Relaxed structures: amorphous SiO2/HfO2 with an oxide layer of 50% Ho and 50% Mo

Each slab has the added oxide between SiO2 below and HfO2 above. Learned potentials melted, quenched and relaxed it. DFT then relaxed only its middle, for up to 12 steps.

A slab (Hf24Ho4Mo4O114Si24), relaxed in r2SCAN:
170
Lattice="10.5 0 0 0 10.5 0 0 0 30" pbc="T T F"
O 0.84 8.941 5.225
O 9.098 7.178 5.468
O 5.346 7.885 5.544
O 3.725 9.862 5.489
O 8.989 4.465 5.73
O 6.382 10.398 5.679
O 1.665 0.791 5.792
O 8.192 1.866 5.885
O 4.191 5.452 5.921
O 6.791 5.821 5.945
Si 2.143 9.735 5.929
O 2.261 3.598 5.957
Si 9.937 8.491 6.004
Si 5.168 9.394 6.112
O 8.937 9.77 6.094
Si 8.383 5.905 6.214
Si 5.375 6.476 6.343
Si 7.77 0.373 6.393
Si 1.586 2.216 6.554
Si 9.028 3.075 6.582
Si 2.922 4.879 6.748
O 0.037 2.566 6.76
O 1.899 6.135 6.987
O 2.336 8.826 7.291
O 10.449 7.977 7.459
O 5.347 9.317 7.741
O 8.534 5.994 7.839
Si 1.474 7.513 7.767
O 2.355 1.893 7.941
O 5.153 6.781 7.94
O 7.542 0.557 7.989
O 8.458 3.424 8.08
O 3.437 4.273 8.179
Si 5.214 8.133 8.855
Si 2.932 2.97 8.994
Si 8.52 4.809 8.95
O 1.45 7.085 9.315
Si 7.656 0.797 9.544
O 10.059 5.016 9.481
O 3.894 8.504 9.765
O 1.688 3.366 9.946
O 6.168 1.181 9.956
O 4.066 2.503 10.033
O 6.359 7.905 9.983
O 8.862 1.787 10.117
O 7.548 4.835 10.22
Si 0.327 6.273 10.154
O 9.687 7.337 10.605
O 8.155 10.097 10.551
Si 4.967 1.524 10.951
O 4.066 0.219 11.285
Si 9.112 0.703 11.347
Si 3.73 9.14 11.267
Si 1.289 3.925 11.39
O 1.125 5.56 11.375
O 0.055 0.035 11.58
Si 6.265 7.663 11.602
Si 7.464 5.053 11.839
O 2.222 8.953 11.855
O 6.192 6.067 11.99
O 0.111 3.154 12.098
Si 9.125 7.443 12.122
O 4.907 8.38 12.151
O 5.607 2.144 12.311
O 7.67 8.154 12.267
O 2.668 3.825 12.382
O 8.789 5.847 12.506
Si 0.835 9.479 12.556
O 8.374 1.305 12.668
O 7.492 3.692 12.675
O 10.311 8.223 12.903
Si 6.96 1.966 13.29
Ho 9.466 3.491 13.848
O 6.272 0.41 13.888
O 1.124 10.271 13.916
Mo 2.54 4.494 14.07
O 0.879 4.851 14.33
O 3.531 5.923 14.402
O 7.458 2.46 14.781
O 10.229 1.823 14.977
O 3.013 3.22 15.183
O 9.042 9.839 15.182
Mo 5.74 9.98 15.325
O 6.322 8.34 15.379
O 3.999 9.709 15.352
Mo 0.035 0.059 15.494
O 6.98 5.807 15.768
Ho 4.938 6.504 15.991
O 9.325 4.313 16.054
O 1.153 9.246 16.285
O 6.121 0.433 16.795
Ho 8.386 2.218 16.823
O 9.174 7.1 16.8
Mo 8.322 5.551 16.882
O 2.921 1.005 16.997
O 4.52 4.628 17.062
O 10.198 0.793 17.224
Hf 3.229 2.918 17.259
Hf 2.896 9.594 17.263
O 4.199 7.885 17.504
O 7.382 4.014 17.717
O 1.618 3.4 18.096
O 7.366 1.749 18.745
O 4.645 2.513 18.716
O 9.26 5.569 18.729
O 6.704 6.257 18.651
Ho 10.384 7.654 18.676
Hf 5.644 4.322 18.788
O 1.443 9.397 18.774
O 1.399 6.047 18.894
O 9.268 9.519 18.924
Hf 5.69 0.693 19.05
O 6.52 9.294 19.029
O 9.789 2.493 19.117
O 3.926 10.074 19.138
Hf 10.472 0.554 19.288
Hf 5.281 7.664 19.31
Hf 0.31 4.286 19.357
O 4.355 5.633 19.634
Hf 8.18 2.469 20.521
Hf 7.997 5.889 20.464
Hf 2.586 6.118 20.509
O 9.079 7.566 20.477
Hf 7.983 9.321 20.475
Hf 2.512 9.433 20.535
O 6.623 4.109 20.643
O 3.831 7.854 20.643
O 1.31 0.547 20.842
O 9.055 0.64 20.798
O 9.196 4.249 20.846
O 6.396 0.728 20.904
O 1.47 4.405 20.931
O 1.324 7.774 20.92
O 6.585 7.597 20.959
O 2.492 2.45 22.601
O 7.74 2.461 22.593
O 7.744 5.947 22.593
O 2.494 5.956 22.6
O 7.738 9.449 22.592
O 2.49 9.452 22.601
O 5.214 2.454 22.788
O 10.466 2.455 22.787
O 5.217 5.953 22.785
O 10.469 5.955 22.792
O 5.213 9.454 22.788
O 10.464 9.454 22.787
Hf 1.083 0.704 23.083
Hf 6.33 0.704 23.076
Hf 1.086 4.204 23.083
Hf 6.337 4.204 23.078
Hf 1.085 7.705 23.085
Hf 6.333 7.704 23.075
Hf 3.752 2.452 24.183
Hf 8.999 2.453 24.177
Hf 3.754 5.952 24.181
Hf 8.998 5.951 24.179
Hf 3.748 9.452 24.184
Hf 8.997 9.452 24.176
O 7.707 0.705 24.541
O 7.708 7.701 24.545
O 2.457 0.702 24.555
O 4.9 0.704 24.608
O 10.147 0.703 24.605
O 2.463 4.205 24.553
O 4.904 4.203 24.606
O 7.71 4.206 24.554
O 10.151 4.202 24.607
O 2.46 7.705 24.556
O 4.902 7.702 24.604
O 10.149 7.705 24.608

A slab (Hf24Ho4Mo4O114Si24), relaxed in r2SCAN:
170
Lattice="10.5 0 0 0 10.5 0 0 0 30" pbc="T T F"
O 9.739 0.756 5.194
O 1.187 9.284 5.324
O 9.006 8.667 5.522
O 8.738 3.546 5.621
O 8.251 6.157 5.605
Si 10.173 9.781 5.78
O 3.973 8.956 5.923
O 6.047 0.08 6.039
O 2.245 6.961 5.981
Si 9.345 2.083 6.104
O 5.645 2.652 6.13
O 3.972 4.904 6.13
O 6.487 8.022 6.192
Si 2.411 8.58 6.195
Si 8.047 7.609 6.319
Si 8.325 4.835 6.542
O 3.032 2.526 6.648
Si 5.438 9.182 6.598
Si 6.451 1.424 6.842
O 0.265 2.458 6.771
Si 4.377 3.445 6.762
Si 2.793 5.747 6.909
O 8.058 1.578 6.965
Si 1.647 2.975 7.403
O 1.712 4.614 7.381
O 6.914 4.845 7.389
O 10.213 9.863 7.401
O 9.506 5.06 7.655
O 2.159 9.079 7.731
O 8.411 7.379 7.928
O 3.34 6.514 8.221
O 5.422 9.258 8.241
O 4.755 3.789 8.322
O 0.404 7.352 8.324
Si 0.667 8.96 8.345
O 5.941 1.275 8.375
Si 9.608 6.411 8.553
O 1.731 2.239 8.832
Si 6.05 4.673 8.77
Si 5.219 0.053 9.162
O 3.649 0.388 9.354
O 5.564 6.05 9.452
Si 3.989 6.489 9.749
O 6.926 3.823 9.824
O 0.487 9.515 9.84
Si 2.708 1.558 9.932
O 9.381 6.055 10.097
O 3.377 5.149 10.537
O 5.991 10.221 10.529
O 3.74 2.544 10.666
O 3.807 7.709 10.755
Si 0.381 0.07 11.046
O 9.482 0.924 10.977
O 1.676 1.025 11.046
Si 6.894 3.794 11.431
Si 3.873 3.927 11.445
Si 9.236 5.726 11.67
O 7.418 2.349 11.909
O 5.393 4.053 11.998
O 7.847 4.953 11.999
Si 6.068 9.722 12.049
O 10.441 4.64 12.052
Si 8.45 1.161 12.195
O 0.388 9.827 12.447
O 6.197 8.182 12.536
O 9.332 6.985 12.622
O 7.552 10.322 12.553
O 2.858 3.816 12.742
O 1.966 6.539 12.701
O 4.807 10.291 12.884
Ho 3.655 8.136 12.983
Mo 1.434 4.944 13.099
O 9.222 1.383 13.62
Ho 7.918 7.923 13.853
Si 0.671 9.673 14.033
O 4.179 6.181 14.205
O 1.931 8.736 14.194
O 9.654 9.342 14.607
O 1.069 0.62 14.783
O 1.087 4.836 14.769
Ho 5.242 0.305 15.019
O 6.909 6.184 14.965
Mo 8.411 0.513 15.114
O 7.019 1.629 15.056
O 4.46 8.733 15.083
O 7.247 9.605 15.244
Mo 5.269 5.787 15.495
O 3.469 1.627 15.604
Si 2.034 0.913 16.025
O 4.908 4.09 15.964
O 9.175 0.872 16.637
Hf 3.853 8.664 16.903
O 2.332 10.057 16.892
O 4.978 6.724 17.032
O 5.133 10.203 17.141
O 1.601 1.922 17.244
Hf 3.417 3.105 17.203
O 2.115 7.317 17.332
O 2.274 4.722 17.6
O 3.807 1.596 18.643
Mo 1.734 6.176 18.602
O 4.464 3.973 18.689
O 10.473 7.134 18.698
Ho 8.85 0.464 18.842
O 7.015 1.701 18.784
O 7.249 6.924 18.888
O 7.161 9.61 18.876
O 0.312 9.933 18.892
Hf 2.104 0.281 19.007
O 7.311 4.462 18.954
O 0.216 4.744 18.99
O 3.672 9.313 18.98
Hf 5.546 0.374 19.118
Hf 5.589 5.693 19.23
O 3.574 6.399 19.232
Hf 8.931 5.819 19.366
O 1.823 1.96 20.149
O 9.206 2.149 20.142
Hf 7.255 3.012 20.339
Hf 3.803 3.057 20.425
O 1.725 7.168 20.399
Hf 7.201 8.365 20.425
Hf 0.12 8.51 20.384
Hf 0.347 3.346 20.464
O 5.469 7.175 20.636
Hf 3.626 8.076 20.555
O 5.434 1.906 20.681
O 8.982 7.238 20.758
O 8.951 9.759 20.845
O 2.127 4.386 20.899
O 5.489 4.484 20.897
O 8.987 4.524 20.937
O 2.011 9.697 20.858
O 5.485 9.704 20.865
O 0.229 3.323 22.542
O 3.754 3.324 22.544
O 7.242 3.321 22.548
O 0.244 8.574 22.54
O 3.764 8.576 22.538
O 7.254 8.573 22.543
O 0.245 0.602 22.733
O 3.749 0.603 22.731
O 7.248 0.603 22.74
O 0.246 5.849 22.74
O 3.752 5.851 22.741
O 7.248 5.852 22.746
Hf 1.996 4.743 23.025
Hf 5.499 4.738 23.034
Hf 8.994 4.737 23.031
Hf 1.998 9.992 23.017
Hf 5.5 9.988 23.021
Hf 8.995 9.988 23.024
Hf 0.241 2.075 24.125
Hf 3.746 2.074 24.126
Hf 7.244 2.075 24.133
Hf 0.25 7.327 24.126
Hf 3.755 7.329 24.125
Hf 7.252 7.328 24.132
O 1.995 0.934 24.543
O 5.491 0.928 24.549
O 1.988 3.373 24.492
O 5.493 3.371 24.51
O 8.987 3.372 24.509
O 2.001 6.187 24.549
O 2.005 8.627 24.489
O 5.505 8.625 24.501
O 9 8.624 24.503
O 8.996 0.929 24.551
O 5.499 6.183 24.557
O 9.003 6.181 24.555

A slab (Hf24Ho4Mo4O114Si24), relaxed in r2SCAN:
170
Lattice="10.5 0 0 0 10.5 0 0 0 30" pbc="T T F"
O 0.157 7.94 5.35
O 8.508 2.124 5.382
O 2.84 7.321 5.432
O 8 7.351 5.393
O 0.565 1.267 5.537
O 2.162 9.77 5.546
O 5.884 2.443 5.622
O 5.411 6.386 5.597
O 9.048 9.944 5.748
O 3.276 1.653 5.753
O 7.429 4.682 5.75
Si 1.643 8.293 5.929
Si 9.534 1 6.015
Si 9.2 8.319 5.999
Si 7.337 3.072 6.056
Si 6.974 6.236 6.069
Si 1.981 0.748 6.162
Si 3.934 6.487 6.291
O 3.195 5.057 6.516
Si 4.66 1.943 6.571
O 4.979 0.571 7.387
O 1.437 8.235 7.526
O 9.583 1.3 7.619
O 9.196 7.953 7.602
O 7.467 2.858 7.664
O 4.41 3.12 7.661
O 7.012 6.582 7.67
O 4.149 7.168 7.733
O 1.915 0.639 7.807
Si 3.121 4.091 7.804
O 1.792 3.168 7.936
O 7.395 0.229 8.234
Si 8.22 1.629 8.422
Si 5.835 0.018 8.64
Si 8.152 7.243 8.63
Si 1.863 1.843 8.899
O 5.402 8.995 8.904
Si 1.377 8.311 9.111
O 3.383 4.753 9.244
Si 4.276 7.884 9.164
O 8.681 5.989 9.498
O 0.879 6.833 9.574
O 2.899 8.627 9.595
O 7.756 8.386 9.675
O 0.445 9.447 9.818
O 8.591 2.097 9.904
O 5.582 0.836 10.001
O 4.556 6.773 10.314
O 2.131 1.796 10.394
Si 3.741 5.399 10.707
Si 8.519 5.671 11.084
Si 0.903 6.447 11.17
O 7.787 4.255 11.289
O 2.244 5.591 11.347
Si 7.742 8.53 11.293
Si 8.232 2.666 11.416
Si 0.162 9.331 11.447
Si 5.953 0.545 11.596
O 10.102 5.519 11.586
O 4.609 4.487 11.726
O 6.534 9.5 11.706
O 7.805 6.964 11.792
O 9.072 9.332 11.757
O 0.778 7.895 11.857
O 7.077 1.669 11.959
O 0.775 0.021 12.291
O 4.64 0.665 12.445
O 9.507 2.647 12.365
Ho 2.626 1.112 12.469
Si 4.489 4.682 13.409
O 3.769 6.146 13.375
O 1.321 2.356 13.676
Ho 10.45 4.278 13.72
O 3.498 3.415 13.812
O 1.203 6.293 13.834
O 2.608 8.796 13.791
Ho 9.952 1.072 14.023
O 8.871 5.638 14.302
O 5.699 4.726 14.416
Mo 2.638 7.21 14.439
Si 2.334 2.941 14.883
O 8.158 1.044 15.118
O 9.597 2.971 15.2
O 8.996 8.296 15.204
O 1.381 4.124 15.445
O 4.603 7.417 15.384
O 0.32 10.33 15.617
Mo 8.877 6.644 15.737
O 2.676 1.681 15.774
O 6.517 9.232 16.132
O 2.086 7.288 16.154
O 7.277 3.911 16.268
O 3.586 4.979 16.327
Hf 5.562 5.157 16.499
O 7.333 6.514 16.535
O 3.709 9.71 16.504
Mo 8.274 2.5 16.565
Ho 8.575 10.04 16.608
Mo 5.046 8.551 16.725
Hf 1.867 0.07 16.806
O 10.24 6.326 16.926
Hf 1.845 5.372 17.041
O 7.152 1.382 17.284
O 9.69 1.343 17.434
O 5.116 6.846 17.755
O 5.394 4 18.083
O 8.989 3.581 18.349
O 1.742 1.175 18.45
O 1.592 3.852 18.406
O 1.531 9.166 18.36
O 9.049 8.925 18.457
O 5.355 9.075 18.575
Hf 0.149 2.374 18.877
O 1.76 6.348 18.873
Hf 0.131 7.612 18.883
O 9.643 6.234 19.82
Hf 5.37 7.234 19.773
O 6.77 5.707 19.912
O 7.109 0.566 19.985
Hf 5.358 4.098 20.01
Hf 8.578 4.626 20.084
O 4.023 5.729 20.093
Hf 1.726 10.26 20.067
O 3.55 0.567 20.23
O 10.35 0.742 20.158
Hf 2.145 4.746 20.174
Hf 8.646 9.936 20.189
Hf 5.281 10.217 20.25
O 3.515 3.325 20.594
O 0.122 3.58 20.576
O 3.952 8.466 20.641
O 6.963 8.518 20.624
O 0.211 8.657 20.604
O 7.098 3.262 20.653
O 1.857 4.521 22.256
O 5.355 4.527 22.254
O 8.856 4.521 22.251
O 1.858 9.769 22.255
O 5.356 9.776 22.252
O 8.853 9.772 22.252
O 1.855 1.992 22.448
O 5.355 1.999 22.446
O 8.856 1.995 22.448
O 1.855 7.242 22.449
O 8.856 7.244 22.443
O 5.355 7.249 22.453
Hf 0.107 3.108 22.737
Hf 3.605 3.112 22.737
Hf 7.106 3.113 22.735
Hf 0.106 8.358 22.735
Hf 3.604 8.361 22.739
Hf 7.106 8.363 22.735
Hf 1.855 0.522 23.839
Hf 5.355 0.526 23.836
Hf 8.854 0.523 23.837
Hf 1.855 5.772 23.841
Hf 5.355 5.775 23.84
Hf 8.855 5.774 23.835
O 0.105 4.479 24.209
O 3.606 4.48 24.212
O 7.106 4.481 24.209
O 0.104 9.728 24.206
O 3.607 9.73 24.212
O 7.106 9.731 24.21
O 0.105 1.67 24.267
O 3.605 1.672 24.263
O 7.104 1.673 24.261
O 0.102 6.921 24.264
O 3.603 6.921 24.267
O 7.108 6.923 24.262

A slab (Hf24Ho4Mo4O114Si24), relaxed in r2SCAN:
170
Lattice="10.5 0 0 0 10.5 0 0 0 30" pbc="T T F"
O 2.934 7.616 5.078
O 2.021 5.082 5.232
O 2.283 10.496 5.446
O 10.009 3.853 5.597
O 4.697 5.555 5.636
Si 3.159 6.142 5.762
O 1.854 2.555 5.852
O 7.084 4.106 5.853
Si 1.091 3.98 6.03
Si 2.674 8.983 5.96
O 6.705 0.15 6.211
Si 2.622 1.268 6.43
O 4.266 1.364 6.418
Si 8.585 3.684 6.443
O 9.384 10.019 6.407
Si 6.032 5.204 6.526
O 4.204 9.258 6.537
Si 5.177 0.056 6.817
O 8.49 2.088 6.787
O 6.965 6.523 6.78
O 1.292 8.655 6.792
Si 8.154 0.487 6.938
O 9.471 7.399 7.01
Si 10.236 8.835 7.203
O 2.877 6.383 7.349
O 1.141 4.42 7.596
O 8.774 4.814 7.624
Si 8.352 6.4 7.642
O 2.164 1.002 7.99
O 5.543 4.683 8
Si 2.068 5.465 8.413
O 5.476 10.496 8.38
O 8.065 0.122 8.516
O 10.206 9.215 8.783
O 3.234 4.48 8.998
O 8.112 6.745 9.21
Si 4.714 4.973 9.367
Si 2.326 0.98 9.582
Si 9.053 10.01 9.628
O 4.667 6.577 9.685
O 1.269 5.895 9.75
Si 5.18 0.124 9.925
O 3.857 1.046 9.991
O 5.084 9.071 10.292
O 1.376 2.056 10.395
O 1.652 10.194 10.35
O 8.124 9.031 10.495
O 9.662 0.575 10.676
Si 8.07 7.441 10.668
O 5.153 4.289 10.78
Si 5.122 7.593 10.846
O 6.103 0.897 11.018
Si 0.687 0.765 11.18
Si 1.393 5.393 11.322
O 6.624 7.1 11.369
O 9.267 6.995 11.63
O 2.693 4.521 11.666
O 0.097 4.56 11.942
Si 4.18 4.022 12.102
O 1.34 6.803 12.111
O 4.263 7.606 12.196
Si 5.317 1.166 12.443
O 4.312 2.432 12.394
Si 10.434 7.322 12.732
O 0.96 0.688 12.75
O 4.59 10.287 12.803
O 0.002 8.853 13.14
O 9.045 2.594 13.228
Si 4.084 8.829 13.345
O 4.572 4.879 13.431
O 2.513 9.042 13.5
O 6.421 1.488 13.583
Mo 9.593 4.521 13.553
O 7.891 4.936 13.575
Si 1.151 9.871 13.72
Ho 6.126 6.501 13.898
O 7.713 8.322 13.888
O 10.147 6.322 13.991
Mo 8.074 1.599 14.373
O 8.869 0.103 14.463
O 4.96 8.219 14.508
O 2.729 3.395 14.834
O 10.306 3.933 15.003
O 1.066 10.297 15.221
O 2.235 6.094 15.318
Mo 3.47 4.87 15.389
Mo 7.941 8.595 15.605
O 7.308 6.811 15.718
O 5.154 5.569 15.833
O 7.852 2.284 15.944
O 9.638 8.468 16.141
O 6.977 10.07 16.131
Ho 1.083 3.077 16.82
O 10.22 1.443 16.918
Ho 0.537 6.768 16.878
O 3.201 4.394 17.151
Hf 0.991 10.349 17.209
O 1.811 8.476 17.297
O 2.314 1.276 17.364
O 4.699 8.184 17.438
O 10.357 4.796 17.498
Hf 6.257 6.393 17.494
O 7.418 8.17 17.627
O 7.286 4.738 17.725
Hf 5.871 9.753 17.917
O 4.861 0.864 18.14
Ho 8.49 1.513 18.059
O 1.991 6.424 18.774
O 9.806 6.894 18.768
Hf 3.17 8.196 18.801
O 10.013 10.111 18.802
Hf 8.842 4.993 18.927
O 1.83 3.167 18.992
O 4.737 6.198 19.048
O 7.463 10.348 19.009
Hf 3.302 1.449 19.213
O 9.409 3.029 19.193
Hf 3.3 4.731 19.212
O 2.24 10.021 19.287
Hf 8.556 8.531 19.397
O 7.365 6.632 19.458
O 4.505 3.272 19.855
O 5.133 8.897 19.865
Hf 0.848 6.614 20.524
Hf 0.455 3.091 20.57
Hf 5.827 7.025 20.686
O 10.346 8.341 20.658
Hf 0.473 10.27 20.706
O 1.792 1.462 20.842
O 2.16 4.841 20.844
O 10.041 4.997 20.807
O 2.73 7.795 20.858
O 4.259 0.87 20.951
O 7.414 4.199 20.987
O 9.779 1.37 21.135
O 7.435 8.702 21.066
Hf 5.712 3.421 21.605
O 4.782 5.417 21.721
Hf 5.665 10.11 21.702
O 6.622 1.595 21.918
O 7.166 6.534 22.219
O 5.147 8.06 22.403
O 1.62 9.869 22.402
O 1.255 3.225 22.527
O 1.474 6.484 22.542
O 9.631 9.844 22.525
Hf 2.831 1.232 22.664
Hf 8.437 1.09 22.816
O 3.879 3.051 22.817
Hf 2.774 4.845 22.841
Hf 8.47 4.912 22.782
O 9.517 6.703 22.779
Hf 3.062 8.269 22.85
O 9.126 3.008 23.021
O 4.058 10.193 23.088
Hf 8.133 8.212 23.187
O 7.13 10.006 23.185
O 6.561 4.425 23.561
Hf 5.688 6.289 23.64
O 3.692 6.436 23.902
Hf 0.438 9.942 24.115
Hf 0.262 3.057 24.221
Hf 0.377 6.595 24.24
O 1.65 1.274 24.327
O 9.646 1.092 24.509
O 1.643 4.7 24.55
O 1.731 8.32 24.48
O 9.667 4.883 24.562
O 6.963 7.416 24.592
O 9.704 8.353 24.665

A slab (Hf24Ho4Mo4O114Si24), relaxed in r2SCAN:
170
Lattice="10.5 0 0 0 10.5 0 0 0 30" pbc="T T F"
O 0.076 7.246 5.143
O 2.615 6.814 5.319
O 3.907 4.44 5.724
O 7.717 6.801 5.673
O 5.443 2.107 5.81
O 1.752 9.341 5.785
O 6.523 4.466 5.861
Si 1.427 7.761 5.895
O 3.986 0.092 5.97
O 5.176 6.732 5.962
Si 9.23 7.217 6.073
Si 3.738 6.014 6.152
O 6.92 10.473 6.155
Si 5.208 3.607 6.287
O 9.103 8.836 6.258
Si 6.545 5.991 6.429
Si 5.449 0.635 6.489
Si 2.524 10.424 6.717
O 1.488 1.186 6.943
Si 8.323 10.082 6.926
O 9.348 0.839 7.128
O 9.539 5.99 7.117
O 10.342 3.313 7.157
O 1.266 7.563 7.512
Si 0.108 1.765 7.637
O 3.376 6.123 7.737
O 5.057 3.62 7.903
Si 10.142 4.735 7.937
O 5.37 0.556 8.109
O 6.45 5.825 8.079
O 2.964 9.984 8.236
O 7.96 9.428 8.353
O 1.083 5.178 8.548
Si 2.001 6.512 8.508
Si 5.653 4.68 8.967
Si 4.172 0.146 9.114
O 9.1 4.601 9.186
O 0.203 1.798 9.269
O 3.595 1.46 9.939
O 4.646 5.496 9.935
Si 7.948 9.374 9.942
O 6.506 3.778 9.988
O 2.383 6.878 10.003
O 4.691 9.644 10.259
O 6.78 8.381 10.373
O 7.604 0.345 10.53
O 9.413 8.943 10.521
Si 9.45 4.928 10.742
Si 0.178 2.317 10.808
Si 3.626 6.308 10.863
O 0.174 3.912 11.027
O 9.828 6.442 11.027
Si 3.079 1.46 11.455
Si 5.547 8.64 11.454
O 1.502 1.872 11.604
Si 6.822 3.789 11.567
O 4.192 7.619 11.615
Si 10.034 7.929 11.636
O 9.492 1.68 11.68
O 8.223 4.562 11.735
Si 8 1.091 11.895
O 3.152 5.267 12.03
O 1.048 8.146 12.016
O 6.929 2.283 12.113
O 3.01 0.15 12.353
O 3.721 2.66 12.395
O 5.653 4.482 12.433
O 6.449 7.439 12.491
Si 4.111 4.187 12.768
O 5.458 9.663 12.759
O 9.115 8.146 13.014
O 7.983 0.205 13.227
Ho 2.657 8.699 13.185
Si 7.617 7.622 13.517
Ho 1.947 1.268 14.103
O 0.055 4.73 14.107
O 7.965 6.156 14.144
O 1.18 9.793 14.291
O 3.928 4.381 14.381
Hf 6.175 10.294 14.531
O 4.138 0.784 14.684
O 7.295 8.62 14.767
Ho 9.46 10.074 14.846
O 8.09 3.505 14.893
Mo 9.08 4.96 14.922
O 3.693 7.197 14.924
O 0.06 1.396 15.327
O 7.622 0.618 15.646
Mo 3.977 5.66 15.727
O 2.554 2.35 15.992
O 9.376 5.668 16.538
Mo 4.15 1.186 16.561
O 5.342 2.497 16.555
O 5.481 5.579 16.633
O 5.205 10.249 16.557
Ho 7.591 2.403 16.718
O 2.673 5.333 16.842
Hf 0.883 1.914 17.061
O 2.438 0.207 17.178
O 9.658 3.139 17.222
O 9.502 9.956 17.408
Hf 9.411 4.767 18.428
O 1.319 3.379 18.486
O 7.428 3.839 18.503
O 4.079 1.454 18.628
O 8.003 1.318 18.687
O 4.321 3.985 18.796
O 7.83 6.298 18.794
O 4.156 6.464 18.817
O 0.571 0.89 18.905
O 0.626 5.954 18.866
Hf 2.551 4.971 19.037
Hf 5.931 5.259 18.991
Mo 9.052 10.333 19.049
Hf 2.791 10.407 19.136
O 7.538 9.361 19.327
O 4.479 9.457 19.617
O 2.111 8.602 19.744
O 9.796 8.828 20.048
O 9.553 3.585 20.146
Hf 0.775 2.431 20.3
Hf 4.356 2.59 20.309
Hf 7.635 2.574 20.325
Hf 0.676 7.342 20.322
Hf 7.894 7.599 20.28
Hf 4.045 7.735 20.3
O 2.497 3.644 20.619
O 6.042 3.939 20.59
O 5.992 6.741 20.64
O 9.367 1.044 20.775
O 2.496 1.085 20.781
O 6.016 1.372 20.796
O 2.452 6.305 20.796
O 9.419 6.386 20.868
O 0.729 7.58 22.434
O 4.212 7.58 22.435
O 7.722 7.574 22.432
O 0.725 2.332 22.453
O 4.216 2.332 22.452
O 7.722 2.328 22.45
O 7.723 5.045 22.636
O 0.724 5.05 22.645
O 4.224 5.051 22.646
O 0.727 10.304 22.636
O 4.222 10.305 22.636
O 7.724 10.3 22.629
Hf 2.474 0.923 22.933
Hf 5.974 0.918 22.928
Hf 9.475 0.917 22.929
Hf 2.473 6.167 22.924
Hf 5.974 6.162 22.919
Hf 9.474 6.161 22.919
Hf 0.723 3.58 24.04
Hf 4.223 3.581 24.039
Hf 7.724 3.578 24.036
Hf 0.726 8.828 24.02
Hf 4.222 8.829 24.021
Hf 7.724 8.826 24.015
O 2.473 2.285 24.415
O 5.974 2.282 24.406
O 9.473 2.28 24.408
O 2.472 7.535 24.399
O 5.972 7.533 24.386
O 9.475 7.53 24.387
O 5.976 9.973 24.447
O 9.472 9.971 24.445
O 2.474 4.73 24.459
O 5.977 4.727 24.458
O 9.47 4.726 24.457
O 2.474 9.977 24.452
